Relaxed crystal structures

TlPF6 (R-3m), relaxed in r2SCAN0:
{"group": "R-3m", "cell": {"a": 5.375, "c": 14.461}, "sites": [["Tl", "3a", 0, 0, 0], ["P", "3b", 0, 0, 0.5], ["F", "18h", 0.1406, 0.8594, 0.4361]]}

KPF6 (R-3), relaxed in r2SCAN0:
{"group": "R-3", "cell": {"a": 7.111, "c": 7.014}, "sites": [["K", "3b", 0, 0, 0.5], ["P", "3a", 0, 0, 0], ["F", "18f", 0.1371, 0.2081, 0.1327]]}
